Relaxed point defects in GaAl3N4 (Cm)

Each is one defect in a periodic cell, named by the atoms that it adds and removes. Nearby atoms may have rearranged, and its site needn't be the most stable one. Unless it was free, the lattice is the bulk crystal's, which may come from another functional.

One interstitial Cu atom (Al24CuGa8N32, charge +3, atomic moments summing to 1.6 μB), loosely relaxed in r2SCAN:
65
Lattice="8.2775 1.5627 -4.7673 0.6006 -1.5627 9.5339 5.7185 -7.8135 -0.0002" pbc="T T T"
Ga 8.271 1.547 -4.752
Al 11.066 -3.224 -4.233
N 10.026 -1.622 -3.926
N 12.595 -6.271 -3.426
Al 7.048 -3.147 -2.381
Al 6.991 -0.002 -2.36
Al 12.746 -4.741 -2.341
Al 9.657 -4.726 -1.983
Al 9.645 -1.578 -1.992
N 8.673 -6.293 -1.536
N 8.722 -3.143 -1.493
N 8.689 -0.023 -1.503
N 11.328 -4.702 -1.109
N 5.722 -3.137 -1.068
N 5.583 -0.024 -1.132
Ga 11.462 -6.272 -0.008
Ga 5.768 -4.716 0.02
Ga 5.74 -1.544 0.025
Al 8.334 -6.41 0.275
Al 8.322 -3.049 0.323
Al 2.694 -1.571 0.431
Al 8.373 0.025 0.365
N 13.17 -6.25 0.925
N 7.466 -1.535 0.933
N 1.707 -0.065 0.916
N 7.631 -4.725 0.994
N 9.989 -6.374 1.228
N 4.328 -1.597 1.346
N 4.435 -4.717 1.414
N 10.036 -3.119 1.368
Al 9.424 -4.819 1.89
Al 4.467 -3.129 2.417
Al 4.459 -0.023 2.383
Al 7.092 -7.834 2.777
Al 12.822 -6.289 2.769
Al 6.971 -4.688 2.813
Al 7.067 -1.553 2.771
N 6.15 -6.279 3.309
N 6.139 -3.11 3.315
N 6.131 -0.001 3.29
Cu 10.56 -3.455 3.439
N 12.111 -4.67 3.454
N 8.779 -7.797 3.617
N 8.799 -4.655 3.644
N 3.042 -3.146 3.637
N 8.768 -1.576 3.625
Ga 3.183 -1.55 4.731
Ga 8.948 -6.273 4.776
Ga 3.213 -4.712 4.775
Ga 8.733 -3.068 4.858
Al 11.55 -7.841 5.168
Al 5.844 -6.267 5.174
Al 5.798 -3.125 5.176
N 10.647 -6.278 5.709
N 4.921 -4.703 5.693
N 4.882 -1.58 5.676
N 1.751 -1.508 6.034
N 7.507 -6.23 6.076
N 7.425 -3.135 6.154
Al 7.608 -7.791 7.104
Al 1.827 -2.988 7.073
Al 4.706 -4.687 7.538
Al 4.527 -1.581 7.507
N 3.533 -3.216 8.044
N 6.249 -7.821 8.416

One interstitial Cu atom (Al24CuGa8N32, charge -1), loosely relaxed in r2SCAN:
65
Lattice="8.2775 1.5627 -4.7673 0.6006 -1.5627 9.5339 5.7185 -7.8135 -0.0002" pbc="T T T"
Al 11.09 -3.254 -4.253
N 12.592 -6.288 -3.469
Al 7.016 -0.039 -2.45
Al 12.728 -4.779 -2.375
Al 9.619 -4.696 -2.011
Al 9.722 -1.574 -1.937
N 8.682 -6.26 -1.495
N 8.683 -3.12 -1.54
N 8.687 -0.036 -1.515
N 11.302 -4.704 -1.161
N 5.626 -3.117 -1.177
N 5.622 0.021 -1.188
Ga 5.758 -4.702 -0.077
Ga 5.771 -1.538 -0.079
Ga 11.441 -6.257 -0.012
Ga 11.447 -3.169 0.015
Al 8.362 -3.126 0.342
Al 8.379 -6.221 0.384
Al 8.389 -0.015 0.377
Al 2.827 -1.423 0.53
N 7.438 -4.677 0.843
N 7.451 -1.569 0.84
N 7.445 -7.784 0.914
N 13.165 -6.275 0.907
N 10.029 -6.207 1.311
N 4.482 -4.824 1.341
N 2.471 -3.119 1.31
N 9.994 -3.136 1.262
N 4.497 -1.431 1.34
Al 4.241 -3.131 2.272
Al 10.168 -7.729 2.4
Al 10.064 -4.639 2.408
Al 10.061 -1.603 2.388
Al 6.893 -4.729 2.662
Al 6.897 -1.538 2.657
Al 7.069 -7.833 2.77
Al 12.806 -6.27 2.759
N 6.013 -3.132 3.21
N 11.793 -7.754 3.296
N 6.071 -6.333 3.296
N 11.878 -4.709 3.29
N 8.528 -4.861 3.476
N 8.532 -1.418 3.472
N 8.751 -7.85 3.62
N 3.076 -3.142 3.783
Cu 10.816 -3.105 4.147
Ga 8.678 -3.14 4.502
Ga 8.862 -6.248 4.717
Ga 8.868 -0.026 4.712
Ga 3.177 -1.563 4.797
Al 11.539 -7.835 5.15
Al 5.763 -3.139 5.084
Al 5.827 -6.285 5.153
N 10.6 -6.277 5.677
N 4.904 -4.729 5.667
N 4.899 -1.564 5.684
N 7.425 -3.144 6.019
N 7.479 -6.276 6.083
N 1.75 -1.574 6.095
Al 7.605 -7.835 7.129
Al 7.616 -4.684 7.076
Al 4.58 -4.693 7.496
Al 4.532 -1.554 7.519
N 3.6 -3.105 8.053
N 6.211 -7.819 8.362

One interstitial Cu atom (Al24CuGa8N32, atomic moments summing to 0.7 μB), loosely relaxed in r2SCAN:
65
Lattice="8.2775 1.5627 -4.7673 0.6006 -1.5627 9.5339 5.7185 -7.8135 -0.0002" pbc="T T T"
Al 10.931 -3.141 -4.361
N 10 -1.579 -3.885
N 12.615 -6.236 -3.44
Al 12.716 -4.69 -2.376
Al 6.994 0.011 -2.4
Al 9.62 -4.684 -1.996
Al 9.57 -1.574 -2.049
Al 3.973 0.089 -1.91
N 8.667 -6.24 -1.464
N 8.657 -3.14 -1.488
N 8.661 -0.004 -1.493
N 11.304 -4.687 -1.132
N 5.632 -3.15 -1.1
N 5.636 0.012 -1.103
Ga 11.443 -6.227 0.021
Ga 5.728 -4.727 0.014
Ga 11.345 -3.1 -0.037
Ga 5.72 -1.568 0.002
Al 8.371 -6.268 0.411
Al 8.317 -3.159 0.381
Al 2.662 -1.577 0.428
Al 8.323 -0.001 0.375
N 13.148 -6.25 0.921
N 7.426 -4.73 0.923
N 7.435 -1.577 0.91
N 1.732 -0.018 0.924
N 10.022 -6.282 1.336
N 4.31 -4.707 1.323
N 9.915 -3.211 1.337
N 4.323 -1.571 1.334
Al 10.101 -1.578 2.319
Al 10.131 -4.726 2.386
Al 4.434 -3.142 2.357
Al 4.438 -0.023 2.391
Al 7.065 -7.83 2.77
Al 12.793 -6.278 2.768
Al 7.075 -4.719 2.767
Al 7.069 -1.569 2.754
N 6.121 -6.272 3.285
N 11.823 -4.731 3.294
N 6.13 -3.144 3.253
N 6.122 -0.013 3.28
N 2.977 -3.136 3.489
N 8.752 -7.835 3.636
N 8.744 -4.723 3.643
N 8.745 -1.57 3.619
Ga 8.914 -3.139 4.725
Ga 3.072 -1.607 4.726
Ga 8.896 -6.28 4.772
Al 5.975 -3.136 5.108
Al 11.572 -7.789 5.155
Al 5.852 -6.298 5.158
N 10.614 -6.259 5.694
N 5.023 -4.756 5.719
N 5.016 -1.516 5.714
N 7.495 -6.274 6.099
N 7.54 -3.131 6.102
N 1.645 -1.515 6.097
Cu 3.969 -3.138 6.169
Al 7.591 -4.71 7.135
Al 7.583 -7.82 7.153
Al 4.569 -4.802 7.625
N 3.582 -3.136 8.125
N 6.189 -7.825 8.403
Ga 0.619 -1.578 9.523

One interstitial Cu atom (Al60CuGa20N80, charge +1), relaxed in r2SCAN:
161
Lattice="8.2775 7.8135 -4.7673 -8.2775 7.8135 4.7673 6.3191 6.2508 9.5337" pbc="T T T"
Ga 8.265 7.824 -4.746
N 6.856 7.814 -3.421
Al 6.992 9.375 -2.374
Al 3.902 6.25 -1.99
Al 3.907 9.355 -1.987
N 2.95 4.692 -1.474
N 2.951 7.808 -1.474
N 8.67 9.378 -1.473
N 2.941 10.908 -1.458
N 5.584 6.249 -1.13
N 5.588 9.378 -1.127
Ga 0.007 3.125 0.004
Ga 0.04 6.249 -0.007
Ga 5.718 7.81 -0.003
Ga 0.006 9.373 0.004
Ga 5.736 10.919 0.027
Ga -0.013 12.488 0.021
Al 2.658 4.686 0.403
Al 2.656 7.813 0.403
Al 8.372 9.375 0.401
Al 2.642 10.93 0.423
Al 8.372 12.5 0.406
Al 2.636 14.062 0.435
N 1.725 3.13 0.933
N 1.74 6.249 0.93
N 7.44 7.814 0.916
N 1.723 9.369 0.933
N 7.452 10.935 0.936
N 1.714 12.497 0.934
N 1.717 15.629 0.933
N -1.411 3.121 1.335
N 4.312 4.685 1.337
N -1.371 6.248 1.343
N 4.309 7.815 1.336
N -1.412 9.378 1.336
N 4.302 10.939 1.338
N -1.423 12.497 1.346
N 10.024 12.5 1.338
N 4.3 14.06 1.337
Al -1.268 4.677 2.391
Al 4.427 6.251 2.382
Al -1.269 7.819 2.389
Al 4.426 9.376 2.388
Al -1.286 10.938 2.393
Al 10.143 10.936 2.384
Al 4.431 12.498 2.392
Al -1.292 14.062 2.391
Al 4.425 15.622 2.389
Al 1.348 3.125 2.785
Al 1.35 6.249 2.78
Al 7.041 7.83 2.754
Al 1.344 9.375 2.784
Al 7.062 10.941 2.784
Al -4.373 10.958 2.779
Al 1.34 12.499 2.789
Al 12.746 12.5 2.784
Al 7.062 14.058 2.783
Al 1.338 15.626 2.787
Al -4.327 4.587 2.866
Al -4.329 7.909 2.864
N 0.4 4.687 3.299
N -5.349 6.249 3.334
N 6.113 6.254 3.287
N 0.399 7.811 3.294
N -5.336 9.404 3.308
N 6.105 9.381 3.288
N 0.391 10.936 3.297
N 6.108 12.5 3.293
N 0.389 14.063 3.293
N 6.104 15.619 3.288
N 3.035 3.124 3.64
N 3.035 6.248 3.638
N 3.028 9.375 3.637
N -2.691 10.935 3.638
N 8.746 10.943 3.637
N 3.028 12.499 3.639
N 8.746 14.056 3.637
N 3.026 15.623 3.637
N -2.658 4.678 3.661
N -2.66 7.817 3.658
Ga 3.154 4.687 4.769
Ga -2.548 6.248 4.79
Ga 3.158 7.812 4.765
Ga -2.545 9.392 4.786
Ga 8.878 9.397 4.771
Ga 3.165 10.936 4.766
Ga -2.558 12.503 4.764
Ga 8.88 12.499 4.77
Ga 3.162 14.062 4.766
Ga 8.88 15.6 4.773
Ga 3.157 17.185 4.765
Al 5.785 6.253 5.158
Al 0.094 7.81 5.167
Al -5.634 9.384 5.189
Al 5.809 9.373 5.163
Al 0.095 10.939 5.171
Al 5.811 12.501 5.168
Al 0.09 14.064 5.167
Al 11.528 14.058 5.171
Al 5.809 15.627 5.163
N -0.831 6.249 5.7
N 4.879 7.814 5.689
N -0.829 9.376 5.691
N 4.889 10.935 5.686
N -0.837 12.5 5.687
N 10.601 12.5 5.693
N 4.887 14.066 5.686
N 10.601 15.619 5.693
N 4.879 17.186 5.689
N 1.746 7.806 6.096
N -3.972 9.373 6.106
N 7.464 9.375 6.1
N 1.749 10.935 6.103
N 7.464 12.5 6.102
N 1.745 14.064 6.102
N 7.463 15.625 6.1
N 1.747 17.192 6.097
Al 1.881 9.364 7.135
Al 1.878 12.5 7.14
Al 1.881 15.634 7.135
Al 1.866 6.25 7.152
Al 7.582 7.823 7.158
Al -3.85 10.937 7.153
Al 7.592 10.939 7.151
Al 7.593 14.061 7.151
Al 7.583 17.176 7.159
Al 4.504 7.805 7.541
Al -1.232 9.356 7.528
Al 4.516 10.924 7.53
Al -1.234 12.5 7.526
Al 4.516 14.075 7.531
Al 4.503 17.194 7.541
N 3.571 12.5 8.027
N 3.541 6.254 8.061
N 3.554 9.369 8.051
N -2.163 10.931 8.056
N 3.554 15.63 8.051
N 3.541 18.746 8.06
N 6.187 7.811 8.408
N 0.462 9.326 8.371
N 6.192 10.936 8.404
N 0.46 12.498 8.384
N 6.192 14.064 8.404
N 0.459 15.671 8.368
N 6.186 17.188 8.408
N 6.134 20.313 8.443
Ga 0.525 10.856 9.449
Ga 0.526 14.14 9.447
Al 3.268 9.344 9.922
Al -2.493 10.934 9.927
Al 3.386 12.499 9.875
Al 3.268 15.656 9.923
Al 3.249 18.755 9.937
N 2.358 10.896 10.452
N -3.397 12.5 10.468
N 2.355 14.103 10.45
N 2.321 17.193 10.46
N -0.836 10.929 10.87
Cu 1.306 12.497 10.913
N -0.835 14.07 10.869
Al -0.813 12.5 11.955

One interstitial Cu atom (Al60CuGa20N80, charge +2, atomic moments summing to 0.9 μB), relaxed in r2SCAN:
161
Lattice="8.2775 7.8135 -4.7673 -8.2775 7.8135 4.7673 6.3191 6.2508 9.5337" pbc="T T T"
N 6.875 7.801 -3.439
Al 7.078 9.322 -2.402
Cu 5.173 10.938 -2.364
Al 3.894 6.217 -1.991
Al 3.726 9.256 -1.958
N 2.944 4.674 -1.479
N 2.884 7.734 -1.455
N 8.692 9.38 -1.467
N 2.913 10.938 -1.463
N 5.564 9.399 -1.159
N 5.582 6.259 -1.138
Ga 5.714 7.782 0.02
Ga 5.737 10.938 0.124
Al 2.659 4.684 0.399
Al 2.622 7.792 0.427
Al 8.391 9.375 0.408
Al 2.624 10.94 0.425
Al 8.391 12.503 0.408
Al 2.627 14.087 0.431
N 1.731 3.125 0.926
N 1.714 6.231 0.934
N 7.436 7.825 0.909
N 1.714 9.368 0.923
N 7.463 10.939 0.937
N 1.715 12.512 0.925
N 1.718 15.646 0.94
N -1.385 3.125 1.285
N 4.31 4.686 1.331
N -1.406 6.262 1.325
N 4.296 7.816 1.325
N -1.425 9.377 1.333
N -1.423 12.501 1.335
N 10.035 12.502 1.336
N 4.3 14.063 1.329
N 4.284 10.94 1.35
Al -1.202 4.742 2.364
Al 4.438 6.244 2.381
Al -1.285 7.823 2.379
Al 4.423 9.369 2.396
Al -1.29 10.938 2.38
Al 10.158 10.938 2.387
Al 4.424 12.51 2.398
Al -1.282 14.053 2.385
Al 4.441 15.631 2.39
Al 1.375 3.125 2.781
Al -4.55 4.807 2.81
Al 1.359 6.254 2.785
Al -4.382 7.846 2.775
Al 7.066 7.816 2.773
Al 1.333 9.376 2.777
Al -4.374 10.938 2.775
Al 7.076 10.939 2.797
Al 1.336 12.505 2.78
Al 12.771 12.503 2.776
Al 7.07 14.065 2.778
Al 1.364 15.623 2.792
N 0.412 4.684 3.3
N 6.12 6.248 3.271
N -5.391 6.33 3.315
N 0.389 7.807 3.284
N -5.332 9.388 3.29
N 6.112 9.378 3.274
N 0.388 10.94 3.282
N 6.115 12.506 3.274
N 0.392 14.071 3.29
N 6.123 15.626 3.292
N 3.05 3.124 3.64
N -2.713 4.665 3.609
N 3.04 6.247 3.63
N -2.694 7.803 3.629
N 3.019 9.373 3.63
N -2.689 10.937 3.634
N 8.759 10.94 3.637
N 3.022 12.508 3.633
N 8.762 14.072 3.639
N 3.046 15.626 3.642
Ga 3.174 4.689 4.768
Ga -2.563 6.278 4.788
Ga 3.161 7.81 4.755
Ga -2.554 9.38 4.769
Ga 8.883 9.372 4.762
Ga 3.156 10.94 4.752
Ga -2.555 12.496 4.769
Ga 8.883 12.501 4.764
Ga 3.163 14.062 4.773
Ga 8.857 15.635 4.759
Ga 3.177 17.189 4.773
Al 5.814 6.25 5.142
Al 5.813 9.376 5.149
Al 5.809 12.503 5.146
Al 0.088 7.808 5.153
Al -5.616 9.38 5.169
Al 0.084 10.943 5.153
Al 0.095 14.064 5.164
Al 11.547 14.057 5.171
Al 5.809 15.622 5.167
N -0.842 6.239 5.681
N 4.891 7.807 5.657
N -0.83 9.372 5.687
N 4.887 10.944 5.654
N -0.835 12.506 5.688
N 10.601 12.514 5.696
N 4.888 14.061 5.694
N 10.623 15.666 5.723
N 4.9 17.189 5.698
N 1.738 7.799 6.08
N -3.964 9.374 6.103
N 7.462 9.375 6.087
N 1.737 10.95 6.079
N 7.457 12.491 6.082
N 1.744 14.066 6.1
N 7.475 15.618 6.114
N 1.758 17.189 6.102
Al 1.88 6.254 7.147
Al 7.595 7.818 7.134
Al 1.85 9.376 7.085
Al 7.593 10.933 7.132
Al 1.871 12.5 7.142
Al 7.537 14.03 7.142
Al -3.832 10.939 7.151
Al 1.876 15.625 7.152
Al 7.547 17.188 7.154
Al 4.527 7.793 7.494
Al -1.209 9.375 7.537
Al 4.523 10.959 7.491
Al -1.207 12.498 7.54
Al 4.488 14.062 7.543
Al 4.494 17.189 7.547
N 3.564 9.375 7.927
N 3.553 6.267 8.062
N -2.152 10.935 8.061
N 3.547 12.485 8.058
N 3.548 15.624 8.058
N 3.552 18.755 8.06
N 6.192 7.809 8.386
N 0.494 9.375 8.395
N 6.188 10.941 8.383
N 0.483 12.491 8.409
N 6.167 14.061 8.405
N 0.471 15.626 8.395
N 6.173 17.189 8.413
N 6.171 20.317 8.408
Ga 6.368 9.376 9.488
Ga 0.58 10.93 9.526
Ga 6.327 12.498 9.52
Ga 0.602 14.066 9.526
Ga 6.305 15.623 9.536
Ga 6.307 18.755 9.537
Al 3.269 9.375 9.706
Al -2.465 10.941 9.934
Al 3.265 12.508 9.934
Al 3.245 15.625 9.931
Al 3.246 18.752 9.933
N 2.346 10.896 10.491
N -3.383 12.505 10.461
N 2.321 14.052 10.462
N 2.323 17.188 10.458
N -0.801 10.946 10.883
N -0.817 14.074 10.85
Al -0.737 12.534 11.91
Ga -1.946 14.066 14.291
